Relaxed surfaces of NbGeSb (P4/nmm)

Miller indices refer to the conventional cell with roughly a = 3.7 Å, c = 8.2 Å. A slab's termination, or an adsorbate's site, needn't be the most stable one. Unless it was free, the lattice is the bulk crystal's, which may come from another functional.

A (001) slab with H added as an adsorbate (Ge4HNb4Sb4), relaxed in RPBE with the first 8 atoms held:
13
Lattice="3.7745 3.7745 0 -3.7745 3.7745 0 0 0 21.2106" pbc="T T F"
Sb -0.944 2.831 6.116
Sb 2.831 2.831 6.116
Nb 0.944 0.944 7.33
Nb 0.944 4.718 7.33
Ge -0.944 0.944 9.355
Ge -2.831 2.831 9.355
Ge 0.944 2.831 9.355
Ge -0.944 4.718 9.355
Nb -0.944 2.831 11.379
Nb 2.831 2.831 11.379
Sb 0.944 0.944 12.523
Sb 0.944 4.718 12.714
H 0.943 0.943 14.239

A (001) slab with H added as an adsorbate (Ge4HNb4Sb4), relaxed in RPBE with the first 8 atoms held:
13
Lattice="3.7745 3.7745 0 -3.7745 3.7745 0 0 0 21.2106" pbc="T T F"
Sb -0.944 2.831 6.116
Sb 2.831 2.831 6.116
Nb 0.944 0.944 7.33
Nb 0.944 4.718 7.33
Ge -0.944 0.944 9.355
Ge -2.831 2.831 9.355
Ge 0.944 2.831 9.355
Ge -0.944 4.718 9.355
Nb -0.943 2.831 11.335
Nb 2.83 2.831 11.483
Sb 0.943 0.943 12.653
Sb 0.943 4.718 12.653
H -0.942 2.831 13.145

A (001) slab with CH3 added as an adsorbate (CGe4H3Nb4Sb4), relaxed in RPBE with the first 8 atoms held:
16
Lattice="3.7745 3.7745 0 -3.7745 3.7745 0 0 0 21.2106" pbc="T T F"
Sb -0.944 2.831 6.116
Sb 2.831 2.831 6.116
Nb 0.944 0.944 7.33
Nb 0.944 4.718 7.33
Ge -0.944 0.944 9.355
Ge -2.831 2.831 9.355
Ge 0.944 2.831 9.355
Ge -0.944 4.718 9.355
Nb -0.945 2.832 11.378
Nb 2.829 2.83 11.378
Sb 0.939 0.944 12.543
Sb 0.943 4.718 12.71
C 0.908 0.944 14.742
H -0.14 0.944 15.061
H 1.42 1.845 15.094
H -2.355 3.816 15.094
